Relaxed structures from a DFT study of these cases:
- the reaction O-H* + Ru(EtCp)2 → O-Ru(EtCp)* + EtCpH (Ru(EtCp)2 = bis(ethylcyclopentadienyl)ruthenium) at a full inhibitor layer of butylphosphonic acid (bound by BuPO3H2 + OH* → PC4H10O3* + H2O; 0.7 per nm²) on methylated amorphous SiO2 (a model of SiOCH), with 2.8 Si-CH3 and 1.4 OH per nm²
- the reaction [C4H9O3P]H* + Ru(EtCp)2 → [C4H9O3P]Ru(EtCp)* + EtCpH (Ru(EtCp)2 = bis(ethylcyclopentadienyl)ruthenium) at a full inhibitor layer of butylphosphonic acid (bound by BuPO3H2 + OH* → PC4H10O3* + H2O; 0.7 per nm²) on methylated amorphous SiO2 (a model of SiOCH), with 2.8 Si-CH3 and 1.4 OH per nm²
- bis(ethylcyclopentadienyl)ruthenium adsorbed on a full inhibitor layer of butylphosphonic acid (bound by BuPO3H2 + OH* → PC4H10O3* + H2O; 0.7 per nm²) on methylated amorphous SiO2 (a model of SiOCH), with 2.8 Si-CH3 and 1.4 OH per nm²

They can include metastable forms and reference structures, such as a clean host or a free molecule. Learned potentials proposed many of the starting structures, and made any amorphous part.

A slab (C15H37O58PRuSi29), relaxed in r2SCAN+rVV10 with the first 34 atoms held:
141
Lattice="12.0481 0 0 -0.1842 12.0409 0 0 0 30" pbc="T T F"
H 6.495 8.504 6
H 1.397 2.37 6.221
H 5.891 4.253 6.189
H 11.44 11.547 6.235
O 0.269 11.591 6.618
O 0.771 2.226 6.933
O 8.161 3.645 7.092
H 10.633 4.226 7.212
Si 6.606 3.958 7.436
Si 6.571 8.685 7.449
Si 0.771 0.764 7.654
O 7.192 10.182 7.744
H 2.94 4.14 7.884
Si 9.444 3.98 8.027
O 5.941 2.668 8.148
O 7.549 7.546 8.092
O 5.076 8.57 8.086
O 2.237 0.405 8.21
O 6.488 5.182 8.481
O 9.145 0.083 8.704
O 11.695 0.874 8.784
O 9.067 5.368 8.81
O 3.884 10.753 8.875
O 9.703 2.679 8.951
Si 7.654 6.183 8.968
Si 7.948 10.878 9.001
Si 3.326 0.06 9.346
Si 10.2 1.178 9.301
Si 4.285 9.267 9.312
O 8.806 9.659 9.647
O 2.968 8.441 9.835
O 6.863 11.426 10.101
O 5.329 9.28 10.562
O 2.308 11.819 10.685
Si 3.01 4.294 9.328
O 3.003 5.889 9.464
O 4.473 1.164 9.662
Si 5.364 2.517 9.669
O 4.377 3.745 9.989
O 1.793 3.589 10.138
O 7.307 6.463 10.517
Si 2.847 7.022 10.573
O 6.53 2.637 10.81
O 10.318 1.083 10.903
Si 9.206 9.484 11.215
O 1.4 6.803 11.277
O 11.72 3.252 11.536
O 10.685 10.018 11.5
O 4.134 7.025 11.575
Si 1.29 3.309 11.654
O 9.018 7.969 11.719
Si 7.092 11.469 11.715
Si 10.458 2.327 11.928
O 9.035 3.157 11.869
Si 4.972 8.39 11.91
Si 7.57 2.418 12.038
Si 7.677 7.09 11.954
Si 1.997 0.294 12.129
O 7.923 0.854 12.051
O 8.177 10.355 12.095
O 1.966 1.929 12.209
O 0.308 11.837 12.333
O 6.408 7.962 12.518
O 1.675 4.578 12.618
Si 1.15 6.124 12.733
Si 11.437 10.61 12.805
O 5.867 11.268 12.753
O 3.972 9.234 12.86
O 8.002 5.966 13.04
O 2.733 11.602 13.25
O 11.694 6.131 13.342
O 0.305 9.367 13.29
O 10.752 1.812 13.415
O 7.061 2.764 13.539
H 9.208 3.883 13.717
O 1.933 7.169 13.723
Si 3.373 10.282 13.935
O 10.39 11.237 13.885
H 4.215 2.517 14.34
Si 1.127 8.461 14.341
H 3.215 3.968 14.361
Si 5.97 11.263 14.42
Si 10.293 0.692 14.493
O 9.181 4.268 14.604
Si 8.512 5.759 14.576
H 8.266 10.349 14.694
O 8.736 0.981 14.781
H 7.01 9.121 14.8
O 6.194 0.746 14.938
Si 7.368 1.868 14.91
Si 11.309 6.456 14.932
O 2.304 9.458 14.892
O 4.529 10.716 14.944
C 3.896 3.36 14.957
O 9.724 6.79 14.962
C 7.269 10.145 15.075
H 1.36 2.454 15.223
H 4.779 3.965 15.165
H 2.409 1.063 15.417
O 0.073 7.827 15.384
H 6.242 5.488 15.461
H 11.42 4.135 15.738
C 7.133 6.045 15.75
H 6.879 7.107 15.744
O 11.129 0.948 15.836
C 2.038 1.958 15.927
H 0.906 4.994 15.973
C 11.865 5.087 16.026
H 3.719 7.378 15.98
O 0.596 11.183 16.069
C 3.221 2.869 16.229
H 7.293 10.216 16.165
C 7.306 2.749 16.515
H 3.701 5.703 16.531
H 6.409 3.359 16.623
H 8.185 3.363 16.689
H 3.94 2.321 16.85
H 2.88 3.718 16.835
H 7.399 5.775 16.772
P 0.059 0.235 16.906
C 3.789 6.738 16.863
H 11.603 5.29 17.068
Ru 2.014 10.115 17.06
C 1.266 1.549 17.178
H 7.274 1.973 17.285
H 4.785 6.864 17.29
H 1.72 6.826 17.496
H 0.735 2.401 17.614
H 4.705 9.282 17.613
H 1.953 1.178 17.945
C 2.712 7.082 17.883
C 3.759 9.468 18.097
O 11.193 11.872 18.115
C 2.706 8.523 18.277
H 3.872 11.663 18.534
C 3.305 10.743 18.574
H 2.852 6.47 18.783
C 1.601 9.225 18.889
H 0.633 8.799 19.114
C 1.974 10.591 19.097
H 1.34 11.355 19.519
